Relaxed crystal structures

BaPd(NO2)4·H2O (P21/c), relaxed in r2SCAN:
{"group": "P2_1/c", "cell": {"a": 10.621, "b": 7.545, "c": 14.119, "beta": 128.98}, "sites": [["Ba", "4e", 0.1953, 0.0861, 0.3162], ["Pd", "4e", 0.3685, 0.6036, 0.2465], ["N", "4e", 0.1694, 0.588, 0.2371], ["N", "4e", 0.2429, 0.5246, 0.0693], ["N", "4e", 0.4352, 0.1196, 0.2468], ["N", "4e", 0.4919, 0.1972, 0.0799], ["H", "4e", 0.0882, 0.0491, 0.9794], ["H", "4e", 0.1472, 0.6311, 0.4713], ["O", "4e", 0.055, 0.5515, 0.4264], ["O", "4e", 0.1102, 0.7246, 0.2441], ["O", "4e", 0.1015, 0.0548, 0.7206], ["O", "4e", 0.1933, 0.1282, 0.5354], ["O", "4e", 0.2317, 0.6315, -0.0025], ["O", "4e", 0.3219, 0.0135, 0.1854], ["O", "4e", 0.3737, 0.1156, -0.0052], ["O", "4e", 0.4338, 0.2326, 0.3095], ["O", "4e", 0.4811, 0.6501, 0.9374]]}

Ba2O(OH)2 (C2/m), relaxed in r2SCAN:
{"group": "C2/m", "cell": {"a": 13.469, "b": 3.735, "c": 4.303, "beta": 97.49}, "sites": [["Ba", "4i", 0.3667, 0, 0.7886], ["O", "2a", 0, 0, 0], ["O", "4i", 0.1669, 0, 0.7055], ["H", "4i", 0.0976, 0, 0.762]]}

PdN6O14 (P21/c), relaxed in r2SCAN:
{"group": "P2_1/c", "cell": {"a": 8.568, "b": 7.638, "c": 8.903, "beta": 101.28}, "sites": [["Pd", "2a", 0, 0, 0], ["N", "4e", 0.1505, 0.0766, 0.3071], ["N", "4e", 0.2706, 0.0563, 0.6499], ["N", "4e", 0.2697, 0.7075, 0.497], ["O", "4e", 0.0624, 0.539, 0.8322], ["O", "4e", 0.1498, 0.1291, 0.1672], ["O", "4e", 0.1936, 0.5778, 0.4209], ["O", "4e", 0.2489, 0.1542, 0.4071], ["O", "4e", 0.2161, 0.7671, 0.607], ["O", "4e", 0.3959, 0.0748, 0.7007], ["O", "4e", 0.3886, 0.7625, 0.457]]}

Ba(OH)2·3H2O (Pnma), relaxed in r2SCAN:
{"group": "Pnma", "cell": {"a": 7.569, "b": 11.309, "c": 5.933}, "sites": [["Ba", "4c", 0.038, 0.25, 0.0764], ["O", "4c", 0.3997, 0.25, 0.9775], ["O", "8d", 0.0613, 0.0803, 0.7542], ["O", "8d", 0.2302, 0.0973, 0.3664], ["H", "8d", 0.0366, 0.5257, 0.2592], ["H", "8d", 0.0443, 0.681, 0.3997], ["H", "8d", 0.1715, 0.0845, 0.5165], ["H", "8d", 0.1968, 0.5252, 0.833]]}

Ba4O3(OH)2 (P-3m1), relaxed in r2SCAN:
{"group": "P-3m1", "cell": {"a": 3.988, "c": 14.713}, "sites": [["Ba", "2c", 0, 0, 0.3222], ["Ba", "2d", "1/3", "2/3", 0.1071], ["O", "1a", 0, 0, 0], ["O", "2d", "1/3", "2/3", 0.4129], ["O", "2d", "1/3", "2/3", 0.7857], ["H", "2d", "1/3", "2/3", 0.4784]]}

Ba2PdO4 (I4/mmm), relaxed in r2SCAN:
{"group": "I4/mmm", "cell": {"a": 4.07, "c": 13.164}, "sites": [["Ba", "4e", 0, 0, 0.3573], ["Pd", "2a", 0, 0, 0], ["O", "4c", 0, 0.5, 0], ["O", "4e", 0, 0, 0.1544]]}

Ba2PdO4 (Pbam), relaxed in r2SCAN:
{"group": "Pbam", "cell": {"a": 6.474, "b": 10.236, "c": 3.4}, "sites": [["Pd", "2a", 0, 0, 0], ["Ba", "4h", 0.0728, 0.3244, 0.5], ["O", "4h", 0.1791, 0.0524, 0.5], ["O", "4g", 0.3743, 0.319, 0]]}

BaO2·8H2O (C2/c), relaxed in r2SCAN:
{"group": "C2/c", "cell": {"a": 9.147, "b": 9.144, "c": 11.259, "beta": 90.61}, "sites": [["Ba", "4e", 0, 0.0009, 0.25], ["O", "8f", 0.0033, 0.501, 0.8154], ["O", "8f", 0.0962, 0.2412, 0.1198], ["O", "8f", 0.1022, 0.2424, 0.8762], ["O", "8f", 0.2393, 0.1027, 0.6234], ["O", "8f", 0.2449, 0.0965, 0.3792], ["H", "8f", 0.0582, 0.3395, 0.1451], ["H", "8f", 0.0644, 0.3412, 0.851], ["H", "8f", 0.0889, 0.241, 0.0324], ["H", "8f", 0.1568, 0.4419, 0.6449], ["H", "8f", 0.162, 0.4354, 0.3507], ["H", "8f", 0.2094, 0.2486, 0.8703], ["H", "8f", 0.243, 0.0891, 0.4664], ["H", "8f", 0.2461, 0.2099, 0.6297]]}

Ba4O3H2 (Cmce), relaxed in r2SCAN:
{"group": "Cmce", "cell": {"a": 7.391, "b": 13.94, "c": 7.354}, "sites": [["Ba", "8e", 0.25, 0.0331, 0.25], ["Ba", "8f", 0, 0.212, 0.9353], ["O", "4a", 0, 0, 0], ["O", "8e", 0.25, 0.2085, 0.25], ["H", "8f", 0, 0.094, 0.5719]]}

BaO3 (Aea2), relaxed in r2SCAN:
{"group": "Aea2", "cell": {"a": 5.863, "b": 7.225, "c": 6.33}, "sites": [["Ba", "4a", 0, 0, 0], ["O", "4a", 0, 0, 0.4721], ["O", "8b", 0.093, 0.1436, 0.6061]]}

Ba4PdO6 (R-3c), relaxed in r2SCAN:
{"group": "R-3c", "cell": {"a": 10.224, "c": 12.706}, "sites": [["Ba", "6a", 0, 0, 0.25], ["Ba", "18e", 0.3698, 0, 0.25], ["Pd", "6b", 0, 0, 0], ["O", "36f", 0.0216, 0.1766, 0.4058]]}
